Relaxed crystal structures

Sr2Y2O5 (C2/m), relaxed in r2SCAN:
{"group": "C2/m", "cell": {"a": 12.111, "b": 4.192, "c": 6.971, "beta": 125.3}, "sites": [["Sr", "4i", 0.372, 0, 0.7286], ["Y", "4i", 0.11, 0, 0.81], ["O", "2a", 0, 0, 0], ["O", "4i", 0.1225, 0, 0.5], ["O", "4i", 0.3489, 0, 0.0647]]}

Sr2Sc2O5 (C2/m), relaxed in r2SCAN:
{"group": "C2/m", "cell": {"a": 11.543, "b": 4.054, "c": 6.542, "beta": 124.66}, "sites": [["Sr", "4i", 0.3755, 0, 0.7203], ["Sc", "4i", 0.1155, 0, 0.8141], ["O", "2a", 0, 0, 0], ["O", "4i", 0.1183, 0, 0.5059], ["O", "4i", 0.3474, 0, 0.0831]]}

Ba2Y2O5 (C2/m), relaxed in r2SCAN:
{"group": "C2/m", "cell": {"a": 12.606, "b": 4.302, "c": 7.083, "beta": 125.43}, "sites": [["Ba", "4i", 0.3702, 0, 0.7192], ["Y", "4i", 0.1125, 0, 0.8118], ["O", "2a", 0, 0, 0], ["O", "4i", 0.1134, 0, 0.5001], ["O", "4i", 0.3443, 0, 0.07]]}

Ca2Sc2O5 (C2/m), relaxed in r2SCAN:
{"group": "C2/m", "cell": {"a": 11.173, "b": 3.925, "c": 6.479, "beta": 125.44}, "sites": [["Ca", "4i", 0.3743, 0, 0.7299], ["Sc", "4i", 0.1107, 0, 0.8095], ["O", "2a", 0, 0, 0], ["O", "4i", 0.1244, 0, 0.5033], ["O", "4i", 0.3527, 0, 0.0774]]}

Ba2Sc2O5 (C2/m), relaxed in r2SCAN:
{"group": "C2/m", "cell": {"a": 11.747, "b": 4.219, "c": 6.295, "beta": 107.41}, "sites": [["Ba", "4i", 0.3939, 0, 0.672], ["Sc", "4i", 0.1514, 0, 0.8897], ["O", "2a", 0, 0, 0], ["O", "4i", 0.1516, 0, 0.582], ["O", "4i", 0.331, 0, 0.0553]]}

Ba2La2O5 (C2/m), relaxed in r2SCAN:
{"group": "C2/m", "cell": {"a": 13.131, "b": 4.399, "c": 7.462, "beta": 124.84}, "sites": [["Ba", "4i", 0.3687, 0, 0.7261], ["La", "4i", 0.1088, 0, 0.8089], ["O", "2a", 0, 0, 0], ["O", "4i", 0.1216, 0, 0.5013], ["O", "4i", 0.3427, 0, 0.0504]]}
